Relaxed structures from a DFT study of Fe on Si's site in SiC (P63mc)

They can include metastable forms and reference structures, such as a clean host or a free molecule. Learned potentials proposed many of the starting structures, and made any amorphous part.

A periodic cell (C200FeSi199, charge +1, net moment 3 μB), relaxed in HSE06:
400
Lattice="15.3638 0 0 -7.6819 13.3055 0 0 0 20.1123" pbc="T T T"
Si 4.609 7.983 -0.002
Si 7.682 7.983 -0.002
Si 6.145 10.645 -0.002
C 13.827 2.617 1.837
C 0.038 5.345 1.837
C 12.252 5.345 1.837
C 3.073 0 1.885
C 6.145 0 1.885
C 9.217 0 1.885
C 12.295 0.003 1.882
C 15.36 0.003 1.882
C 1.542 2.658 1.883
C 4.61 2.661 1.885
C 7.681 2.661 1.885
C 10.749 2.658 1.883
C 3.068 5.325 1.882
C 6.145 5.324 1.883
C 9.222 5.325 1.882
C -1.537 7.99 1.883
C 1.536 7.979 1.882
C 4.608 7.983 1.885
C 7.683 7.983 1.885
C 10.755 7.979 1.882
C -3.073 10.646 1.885
C 0 10.646 1.885
C 3.074 10.644 1.883
C 6.145 10.646 1.885
C 9.216 10.644 1.883
Si 0.026 1.773 2.532
Si 3.082 1.769 2.517
Si 6.145 1.773 2.516
Si 9.209 1.769 2.517
Si 12.265 1.773 2.533
Fe -1.537 4.435 2.531
Si 1.55 4.413 2.533
Si 4.611 4.43 2.519
Si 7.679 4.43 2.519
Si 10.741 4.413 2.533
Si -3.061 7.12 2.532
Si -0.012 7.12 2.533
Si 3.074 7.097 2.519
Si 6.145 7.098 2.516
Si 9.217 7.097 2.519
Si -4.606 9.763 2.519
Si -1.537 9.768 2.517
Si 1.533 9.763 2.519
Si 4.61 9.757 2.516
Si 7.681 9.757 2.516
Si -6.14 12.419 2.519
Si -3.072 12.42 2.516
Si -0.002 12.42 2.516
Si 3.066 12.419 2.519
Si 6.145 12.417 2.519
C 0.001 1.774 4.412
C 3.072 1.774 4.407
C 6.145 1.774 4.406
C 9.218 1.774 4.407
C 12.29 1.774 4.412
C 1.536 4.435 4.412
C 4.609 4.435 4.407
C 7.682 4.435 4.407
C 10.754 4.434 4.412
C -3.072 7.097 4.412
C -0.001 7.097 4.412
C 3.072 7.096 4.408
C 6.145 7.096 4.406
C 9.218 7.096 4.408
C -4.609 9.758 4.407
C -1.537 9.757 4.407
C 1.536 9.758 4.407
C 4.609 9.758 4.407
C 7.682 9.758 4.407
C -6.145 12.419 4.407
C -3.073 12.419 4.406
C 0 12.419 4.406
C 3.072 12.419 4.407
C 6.145 12.419 4.408
C -1.537 4.435 4.473
Si 3.074 -0.001 5.032
Si 6.145 0 5.03
Si 9.217 -0.001 5.032
Si 1.54 2.659 5.039
Si 4.61 2.661 5.032
Si 7.68 2.661 5.032
Si 10.751 2.659 5.039
Si 13.827 2.652 5.046
Si 0.007 5.327 5.046
Si 3.077 5.324 5.034
Si 6.145 5.323 5.03
Si 9.214 5.324 5.034
Si 12.283 5.327 5.046
Si -1.537 7.988 5.039
Si 1.54 7.986 5.034
Si 4.61 7.984 5.031
Si 7.68 7.984 5.031
Si 10.751 7.986 5.034
Si -6.147 10.644 5.031
Si -3.073 10.646 5.032
Si 0 10.646 5.032
Si 3.073 10.644 5.031
Si 6.145 10.643 5.031
Si 4.608 13.301 5.034
Si 7.682 13.301 5.034
C 0 -0.001 6.916
C 3.073 0 6.915
C 6.145 0 6.914
C 9.218 0 6.915
C 12.291 -0.001 6.916
C 1.537 2.661 6.918
C 4.609 2.661 6.915
C 7.682 2.661 6.915
C 10.754 2.661 6.918
C 13.827 2.655 6.925
C 0.005 5.325 6.925
C 3.073 5.323 6.916
C 6.145 5.322 6.914
C 9.217 5.323 6.916
C 12.286 5.325 6.925
C -4.61 7.984 6.916
C -1.537 7.984 6.918
C 1.537 7.984 6.916
C 4.609 7.984 6.914
C 7.682 7.984 6.914
C -6.146 10.645 6.914
C -3.073 10.645 6.915
C 0 10.645 6.915
C 3.072 10.645 6.914
C 6.145 10.644 6.914
Si 1.537 0.886 7.547
Si 4.609 0.887 7.545
Si 7.681 0.887 7.545
Si 10.754 0.886 7.547
Si 0.001 3.548 7.55
Si 3.074 3.548 7.547
Si 6.145 3.548 7.545
Si 9.216 3.548 7.547
Si 12.29 3.548 7.55
Si -1.537 6.211 7.55
Si 4.61 6.21 7.545
Si 7.68 6.21 7.545
Si -3.074 8.872 7.547
Si 0.001 8.872 7.547
Si 3.074 8.871 7.545
Si 6.145 8.871 7.545
Si 9.217 8.871 7.545
Si -4.609 11.532 7.545
Si -1.537 11.532 7.545
Si 1.536 11.532 7.545
Si 4.609 11.53 7.545
Si 7.682 11.53 7.545
Si 13.827 0.882 7.551
Si 1.541 6.212 7.551
Si 10.75 6.212 7.551
C 1.536 0.887 9.436
C 4.609 0.887 9.435
C 7.682 0.887 9.435
C 10.754 0.887 9.436
C 13.827 0.885 9.439
C 0 3.548 9.438
C 3.073 3.549 9.436
C 6.145 3.548 9.435
C 9.218 3.549 9.436
C 12.29 3.548 9.438
C -1.537 6.21 9.438
C 1.538 6.211 9.439
C 4.609 6.21 9.435
C 7.681 6.21 9.435
C 10.752 6.211 9.439
C -3.073 8.871 9.436
C 0 8.871 9.436
C 3.073 8.871 9.435
C 6.145 8.871 9.435
C 9.218 8.871 9.435
C -4.61 11.532 9.435
C -1.537 11.532 9.435
C 1.536 11.532 9.435
C 4.609 11.531 9.435
C 7.682 11.531 9.435
Si 0 -0.001 10.058
Si 3.073 0 10.057
Si 6.145 0 10.057
Si 9.218 0 10.057
Si 12.29 -0.001 10.058
Si -1.537 2.66 10.058
Si 1.537 2.661 10.057
Si 4.609 2.661 10.057
Si 7.681 2.661 10.057
Si 10.754 2.661 10.057
Si -3.074 5.323 10.058
Si 0.001 5.323 10.058
Si 3.074 5.323 10.058
Si 6.145 5.322 10.057
Si 9.217 5.323 10.058
Si -4.61 7.985 10.058
Si -1.537 7.984 10.057
Si 1.537 7.985 10.058
Si 4.609 7.984 10.057
Si 7.681 7.984 10.057
Si -6.146 10.645 10.057
Si -3.073 10.645 10.057
Si 0 10.645 10.057
Si 3.073 10.645 10.057
Si 6.145 10.644 10.057
C 0 -0.001 11.943
C 3.073 0 11.942
C 6.145 0 11.942
C 9.218 0 11.942
C 12.29 -0.001 11.943
C -1.537 2.661 11.942
C 1.537 2.661 11.942
C 4.609 2.661 11.942
C 7.681 2.661 11.942
C 10.754 2.661 11.942
C -3.074 5.323 11.942
C 0 5.323 11.942
C 3.073 5.322 11.943
C 6.145 5.322 11.942
C 9.217 5.322 11.943
C -4.61 7.984 11.943
C -1.537 7.984 11.942
C 1.537 7.984 11.943
C 4.609 7.984 11.942
C 7.681 7.984 11.942
C -6.146 10.645 11.942
C -3.073 10.645 11.942
C 0 10.645 11.942
C 3.073 10.645 11.942
C 6.145 10.644 11.942
Si 0 1.774 12.568
Si 3.073 1.774 12.569
Si 6.145 1.774 12.57
Si 9.217 1.774 12.569
Si 12.29 1.774 12.568
Si -1.537 4.435 12.567
Si 1.537 4.435 12.568
Si 4.61 4.435 12.57
Si 7.681 4.435 12.57
Si 10.754 4.435 12.568
Si -3.073 7.097 12.568
Si 0 7.097 12.568
Si 3.073 7.097 12.57
Si 6.145 7.096 12.57
Si 9.217 7.097 12.57
Si -4.609 9.758 12.57
Si -1.537 9.759 12.569
Si 1.536 9.758 12.57
Si 4.609 9.758 12.57
Si 7.682 9.758 12.57
Si -6.145 12.418 12.57
Si -3.073 12.419 12.57
Si -0.001 12.419 12.57
Si 3.072 12.418 12.57
Si 6.145 12.418 12.57
C 0.001 1.774 14.46
C 3.074 1.774 14.461
C 6.145 1.774 14.462
C 9.217 1.774 14.461
C 12.29 1.774 14.46
C -1.537 4.435 14.459
C 1.537 4.435 14.46
C 4.61 4.435 14.462
C 7.681 4.435 14.462
C 10.753 4.435 14.46
C -3.073 7.097 14.46
C 0 7.097 14.46
C 3.073 7.097 14.462
C 6.145 7.096 14.462
C 9.218 7.097 14.462
C -4.609 9.759 14.462
C -1.537 9.759 14.461
C 1.536 9.759 14.462
C 4.609 9.758 14.462
C 7.682 9.758 14.462
C -6.145 12.418 14.462
C -3.073 12.419 14.462
C -0.001 12.419 14.462
C 3.072 12.418 14.462
C 6.145 12.418 14.462
Si 0.001 -0.001 15.078
Si 3.073 0 15.081
Si 6.145 0 15.082
Si 9.217 0 15.081
Si 12.29 -0.001 15.078
Si -1.537 2.66 15.074
Si 1.538 2.66 15.077
Si 4.61 2.661 15.081
Si 7.681 2.661 15.081
Si 10.753 2.66 15.077
Si -3.074 5.323 15.074
Si 0.001 5.323 15.074
Si 3.074 5.322 15.078
Si 6.145 5.322 15.081
Si 9.217 5.322 15.078
Si -4.61 7.985 15.078
Si -1.537 7.986 15.077
Si 1.537 7.985 15.079
Si 4.609 7.984 15.082
Si 7.681 7.984 15.082
Si -6.146 10.645 15.081
Si -3.073 10.645 15.081
Si 0 10.645 15.081
Si 3.073 10.645 15.081
Si 6.145 10.644 15.082
C 0.001 -0.001 16.966
C 3.073 0 16.969
C 6.145 0 16.969
C 9.217 0 16.969
C 12.289 -0.001 16.966
C -1.537 2.66 16.963
C 1.539 2.66 16.964
C 4.609 2.661 16.969
C 7.681 2.661 16.969
C 10.752 2.66 16.964
C -3.074 5.323 16.963
C 0.001 5.323 16.963
C 3.074 5.322 16.966
C 6.145 5.322 16.969
C 9.216 5.322 16.966
C -4.61 7.985 16.966
C -1.537 7.986 16.964
C 1.536 7.985 16.966
C 4.609 7.984 16.97
C 7.682 7.984 16.97
C -6.146 10.645 16.969
C -3.073 10.645 16.969
C 0 10.645 16.969
C 3.072 10.645 16.969
C 6.145 10.644 16.97
Si 1.537 0.886 17.593
Si 4.609 0.887 17.596
Si 7.681 0.887 17.596
Si 10.753 0.886 17.593
Si 13.827 0.883 17.584
Si 0.003 3.546 17.579
Si 3.074 3.548 17.593
Si 6.145 3.548 17.596
Si 9.217 3.548 17.593
Si 12.287 3.546 17.579
Si -1.537 6.214 17.579
Si 1.539 6.211 17.584
Si 4.61 6.21 17.595
Si 7.681 6.21 17.595
Si 10.751 6.211 17.584
Si -3.073 8.872 17.593
Si 0 8.872 17.593
Si 3.073 8.871 17.595
Si 6.145 8.871 17.596
Si 9.217 8.871 17.595
Si -4.609 11.532 17.596
Si -1.537 11.532 17.596
Si 1.536 11.532 17.596
Si 4.609 11.531 17.595
Si 7.682 11.531 17.595
C 1.536 0.887 19.488
C 4.609 0.887 19.49
C 7.682 0.887 19.49
C 10.754 0.887 19.488
C 13.827 0.882 19.479
C 0.004 3.546 19.474
C 3.072 3.548 19.488
C 6.145 3.548 19.49
C 9.218 3.548 19.488
C 12.287 3.546 19.474
C -1.537 6.214 19.474
C 1.541 6.212 19.479
C 4.608 6.209 19.49
C 7.682 6.209 19.49
C 10.75 6.212 19.479
C -3.073 8.871 19.488
C -0.001 8.871 19.488
C 3.072 8.87 19.49
C 6.145 8.871 19.491
C 9.218 8.87 19.49
C -4.609 11.532 19.49
C -1.537 11.532 19.49
C 1.536 11.532 19.49
C 4.609 11.532 19.49
C 7.682 11.532 19.49
Si 0.001 0.001 20.104
Si 3.074 -0.001 20.109
Si 6.145 0 20.11
Si 9.216 -0.001 20.109
Si 12.289 0.001 20.104
Si -1.537 2.664 20.063
Si 1.54 2.659 20.103
Si 4.61 2.66 20.109
Si 7.68 2.66 20.109
Si 10.751 2.659 20.103
Si -3.07 5.321 20.063
Si -0.003 5.321 20.063
Si 3.073 5.321 20.104
Si 6.145 5.321 20.108
Si 9.218 5.321 20.104
Si -4.608 7.985 20.104
Si -1.537 7.988 20.103
Si 1.535 7.984 20.104
Si -6.145 10.645 20.108
Si -3.073 10.646 20.109
Si 0 10.646 20.109
Si 3.072 10.645 20.108

A periodic cell (C200FeSi199, net moment 4 μB), relaxed in HSE06:
400
Lattice="15.3638 0 0 -7.6819 13.3055 0 0 0 20.1123" pbc="T T T"
Si 9.22 -0.001 -0.001
Si 15.362 -0.001 -0.001
Si -1.538 2.661 -0.001
Si 10.756 2.661 -0.001
Si -3.073 5.324 -0.001
Si -4.609 7.985 -0.002
Si -1.537 7.985 -0.002
Si 4.609 7.977 0
Si -3.073 10.647 -0.001
Si 3.073 10.641 -0.001
Si 6.145 10.641 -0.001
Si 4.609 13.304 -0.001
C 4.609 2.585 1.835
C 2.983 5.336 1.846
C 6.234 5.336 1.846
C 3.072 0.003 1.884
C 6.146 0.003 1.884
C 1.524 2.662 1.885
C 7.694 2.662 1.885
C 10.759 2.66 1.886
C 13.823 2.66 1.886
C -3.073 5.324 1.885
C -0.023 5.322 1.885
C 9.24 5.322 1.885
C -4.607 7.987 1.885
C -1.539 7.987 1.885
C 1.53 7.984 1.884
C 4.609 7.972 1.887
C 7.688 7.984 1.884
C -6.144 10.646 1.884
C -3.073 10.65 1.886
C -0.002 10.646 1.884
C 3.074 10.64 1.886
C 6.144 10.64 1.886
C 1.539 13.304 1.886
C 4.609 13.302 1.886
C 7.678 13.304 1.886
Si -0.009 1.772 2.515
Si 3.047 1.781 2.527
Si 6.171 1.781 2.527
Si 9.226 1.772 2.515
Si 12.291 1.771 2.515
Si -1.545 4.435 2.515
Si 1.512 4.438 2.517
Fe 4.609 4.445 2.517
Si 7.706 4.437 2.517
Si 10.763 4.435 2.515
Si -3.073 7.097 2.514
Si -0.006 7.095 2.514
Si 3.069 7.089 2.519
Si 6.149 7.089 2.519
Si 9.224 7.095 2.514
Si 4.609 9.75 2.515
Si -4.608 9.759 2.515
Si -1.538 9.759 2.515
Si 1.537 9.757 2.516
Si 7.681 9.757 2.516
Si -6.151 12.419 2.517
Si -3.073 12.423 2.517
Si 0.005 12.419 2.517
Si 3.074 12.414 2.515
Si 6.143 12.414 2.515
C -0.002 1.773 4.407
C 3.071 1.777 4.411
C 6.147 1.777 4.411
C 9.22 1.773 4.407
C 12.291 1.772 4.407
C -1.539 4.434 4.408
C 1.529 4.436 4.409
C 7.689 4.436 4.409
C 10.757 4.434 4.408
C -3.073 7.097 4.406
C -0.002 7.096 4.407
C 3.07 7.093 4.409
C 6.148 7.093 4.409
C 9.22 7.096 4.407
C -4.609 9.759 4.406
C -1.537 9.759 4.406
C 1.535 9.757 4.407
C 4.609 9.753 4.407
C 7.682 9.757 4.407
C -6.146 12.419 4.407
C -3.073 12.421 4.407
C 0 12.419 4.407
C 3.073 12.416 4.407
C 6.145 12.416 4.407
C 4.609 4.438 4.494
Si 3.072 0.001 5.03
Si 6.146 0.001 5.03
Si 9.22 0 5.029
Si 15.362 0 5.029
Si 1.532 2.664 5.031
Si 4.609 2.665 5.043
Si 7.686 2.664 5.031
Si 10.756 2.661 5.029
Si 13.826 2.661 5.029
Si -3.073 5.322 5.029
Si -0.003 5.322 5.03
Si 3.069 5.318 5.039
Si 6.149 5.317 5.039
Si 9.221 5.322 5.03
Si -4.609 7.984 5.028
Si -1.537 7.984 5.028
Si 1.535 7.981 5.029
Si 4.609 7.978 5.029
Si 7.683 7.981 5.029
Si -6.146 10.644 5.028
Si -3.073 10.646 5.028
Si 0 10.644 5.028
Si 3.073 10.642 5.028
Si 6.145 10.642 5.028
Si 4.609 13.304 5.028
C -0.001 0 6.914
C 3.072 0 6.916
C 6.146 0 6.916
C 9.219 0 6.914
C 12.291 -0.001 6.914
C -1.537 2.661 6.915
C 1.535 2.661 6.916
C 4.609 2.653 6.928
C 7.683 2.661 6.916
C 10.755 2.661 6.915
C -3.073 5.323 6.915
C -0.003 5.323 6.917
C 3.064 5.326 6.928
C 6.154 5.326 6.928
C 9.221 5.323 6.917
C -4.609 7.984 6.914
C -1.537 7.984 6.914
C 1.535 7.984 6.915
C 4.609 7.981 6.915
C 7.683 7.984 6.915
C -6.146 10.645 6.914
C -3.073 10.645 6.914
C 0 10.645 6.914
C 3.073 10.643 6.914
C 6.145 10.643 6.914
Si 1.536 0.887 7.544
Si 4.609 0.884 7.55
Si 7.682 0.887 7.544
Si 10.755 0.887 7.543
Si 13.827 0.887 7.543
Si -0.001 3.549 7.544
Si 3.072 3.549 7.547
Si 6.146 3.549 7.547
Si 9.219 3.549 7.544
Si 12.291 3.549 7.543
Si -1.538 6.21 7.544
Si 1.532 6.211 7.549
Si 4.609 6.207 7.545
Si 7.685 6.211 7.549
Si 10.755 6.21 7.544
Si -3.073 8.871 7.543
Si -0.001 8.871 7.543
Si 3.072 8.869 7.543
Si 6.145 8.869 7.543
Si 9.218 8.871 7.543
Si -4.61 11.531 7.543
Si -1.536 11.531 7.543
Si 1.537 11.531 7.543
Si 4.609 11.53 7.543
Si 7.681 11.531 7.543
C 1.536 0.887 9.435
C 4.609 0.884 9.44
C 7.682 0.887 9.435
C 10.755 0.887 9.435
C 13.827 0.887 9.435
C -0.001 3.549 9.436
C 3.072 3.548 9.438
C 6.146 3.548 9.438
C 9.219 3.549 9.436
C 12.291 3.549 9.435
C -1.537 6.21 9.436
C 1.533 6.211 9.44
C 4.609 6.209 9.437
C 7.685 6.211 9.44
C 10.755 6.21 9.436
C -3.073 8.871 9.435
C -0.001 8.871 9.435
C 3.072 8.87 9.435
C 6.146 8.87 9.435
C 9.219 8.871 9.435
C -4.61 11.531 9.435
C -1.536 11.531 9.435
C 1.536 11.531 9.434
C 4.609 11.531 9.434
C 7.682 11.531 9.434
Si -0.001 0 10.055
Si 3.072 -0.001 10.057
Si 6.146 -0.001 10.057
Si 9.218 0 10.055
Si 12.291 0 10.055
Si -1.537 2.661 10.056
Si 1.536 2.661 10.057
Si 4.609 2.66 10.057
Si 7.682 2.661 10.057
Si 10.755 2.661 10.056
Si -3.073 5.323 10.056
Si -0.002 5.323 10.057
Si 3.072 5.323 10.056
Si 6.146 5.323 10.056
Si 9.219 5.323 10.057
Si -4.609 7.984 10.056
Si -1.537 7.984 10.056
Si 1.535 7.984 10.057
Si 4.609 7.983 10.056
Si 7.683 7.984 10.057
Si -6.146 10.645 10.056
Si -3.073 10.645 10.056
Si 0 10.645 10.056
Si 3.073 10.644 10.055
Si 6.145 10.644 10.055
C -0.001 0 11.942
C 3.072 0 11.943
C 6.146 0 11.943
C 9.219 0 11.941
C 12.291 0 11.942
C -1.537 2.661 11.941
C 1.535 2.661 11.942
C 4.609 2.661 11.943
C 7.683 2.661 11.942
C 10.755 2.661 11.941
C -3.073 5.322 11.942
C -0.001 5.322 11.943
C 3.072 5.323 11.942
C 6.146 5.323 11.942
C 9.219 5.322 11.943
C -4.609 7.984 11.942
C -1.537 7.984 11.942
C 1.536 7.984 11.943
C 4.609 7.984 11.942
C 7.682 7.984 11.943
C -6.146 10.645 11.942
C -3.073 10.645 11.942
C 0 10.645 11.942
C 3.073 10.645 11.941
C 6.145 10.645 11.941
Si -0.001 1.774 12.57
Si 3.072 1.774 12.57
Si 6.146 1.774 12.57
Si 9.219 1.774 12.57
Si 12.291 1.774 12.57
Si -1.537 4.435 12.57
Si 1.536 4.435 12.57
Si 4.609 4.436 12.569
Si 7.682 4.435 12.57
Si 10.755 4.435 12.57
Si -3.073 7.097 12.57
Si -0.001 7.097 12.57
Si 3.072 7.097 12.57
Si 6.145 7.097 12.57
Si 9.218 7.097 12.57
Si -4.609 9.758 12.57
Si -1.537 9.758 12.57
Si 1.536 9.758 12.57
Si 4.609 9.758 12.57
Si 7.682 9.758 12.57
Si -6.146 12.419 12.57
Si -3.073 12.419 12.57
Si 0 12.419 12.57
Si 3.073 12.418 12.57
Si 6.145 12.418 12.57
C -0.001 1.774 14.461
C 3.072 1.774 14.461
C 6.146 1.774 14.461
C 9.219 1.774 14.461
C 12.291 1.774 14.462
C -1.538 4.435 14.461
C 1.535 4.435 14.461
C 4.609 4.436 14.46
C 7.682 4.435 14.461
C 10.755 4.435 14.461
C -3.073 7.097 14.462
C -0.001 7.097 14.461
C 3.072 7.097 14.461
C 6.146 7.097 14.461
C 9.219 7.097 14.461
C -4.609 9.758 14.462
C -1.537 9.758 14.462
C 1.536 9.759 14.461
C 4.609 9.758 14.462
C 7.682 9.759 14.461
C -6.147 12.419 14.462
C -3.073 12.419 14.462
C 0.001 12.419 14.462
C 3.073 12.418 14.462
C 6.145 12.418 14.462
Si -0.001 0 15.083
Si 3.072 0 15.08
Si 6.146 0 15.08
Si 9.219 0 15.083
Si 12.291 0 15.083
Si -1.537 2.661 15.083
Si 1.535 2.661 15.08
Si 4.609 2.662 15.079
Si 7.683 2.661 15.08
Si 10.755 2.661 15.083
Si -3.073 5.322 15.082
Si -0.002 5.322 15.081
Si 3.072 5.323 15.08
Si 6.146 5.323 15.08
Si 9.22 5.322 15.081
Si -4.609 7.984 15.082
Si -1.537 7.984 15.082
Si 1.536 7.985 15.081
Si 4.609 7.984 15.082
Si 7.682 7.985 15.081
Si -6.146 10.645 15.083
Si -3.073 10.645 15.083
Si 0 10.645 15.083
Si 3.073 10.644 15.083
Si 6.145 10.644 15.083
C -0.001 0 16.969
C 3.071 0 16.966
C 6.147 0 16.966
C 9.219 0 16.969
C 12.291 -0.001 16.97
C -1.537 2.661 16.969
C 1.534 2.661 16.966
C 4.609 2.662 16.965
C 7.684 2.661 16.966
C 10.755 2.661 16.969
C -3.073 5.322 16.968
C -0.003 5.322 16.965
C 3.071 5.324 16.965
C 6.147 5.324 16.965
C 9.221 5.322 16.965
C -4.609 7.984 16.968
C -1.537 7.984 16.968
C 1.535 7.986 16.965
C 4.609 7.983 16.968
C 7.682 7.986 16.965
C -6.146 10.645 16.969
C -3.073 10.646 16.969
C 0 10.645 16.969
C 3.073 10.644 16.97
C 6.145 10.644 16.97
Si 1.535 0.888 17.596
Si 4.609 0.886 17.587
Si 7.683 0.888 17.596
Si 10.755 0.887 17.598
Si 13.827 0.887 17.598
Si -0.002 3.549 17.596
Si 3.069 3.549 17.589
Si 6.149 3.549 17.589
Si 9.22 3.549 17.596
Si 12.291 3.549 17.598
Si -1.538 6.21 17.596
Si 1.531 6.212 17.59
Si 4.609 6.209 17.596
Si 7.686 6.212 17.59
Si 10.755 6.21 17.596
Si -3.073 8.872 17.597
Si -0.001 8.871 17.597
Si 3.073 8.869 17.598
Si 6.145 8.869 17.598
Si 9.218 8.871 17.597
Si -4.61 11.532 17.597
Si -1.536 11.532 17.597
Si 1.537 11.531 17.598
Si 4.609 11.531 17.598
Si 7.681 11.531 17.598
C 1.534 0.887 19.489
C 4.609 0.883 19.479
C 7.684 0.887 19.489
C 10.755 0.887 19.49
C 13.827 0.887 19.49
C -0.002 3.549 19.489
C 3.067 3.548 19.479
C 6.151 3.548 19.479
C 9.22 3.549 19.489
C 12.291 3.549 19.49
C -1.539 6.211 19.488
C 1.527 6.213 19.474
C 4.609 6.205 19.488
C 7.691 6.213 19.474
C 10.757 6.211 19.488
C -3.073 8.873 19.49
C -0.001 8.872 19.489
C 3.073 8.868 19.49
C 6.145 8.868 19.49
C 9.219 8.872 19.489
C -4.61 11.534 19.49
C -1.536 11.534 19.49
C 1.537 11.531 19.49
C 4.609 11.53 19.491
C 7.681 11.531 19.49
Si 3.071 0.003 20.107
Si 6.147 0.003 20.107
Si 1.533 2.662 20.109
Si 4.609 2.668 20.072
Si 7.685 2.661 20.109
Si -0.004 5.324 20.11
Si 3.062 5.323 20.1
Si 6.156 5.323 20.1
Si 9.222 5.324 20.11
Si 1.534 7.981 20.108
Si 7.683 7.981 20.108
Si -6.146 10.645 20.11
Si 0 10.645 20.11
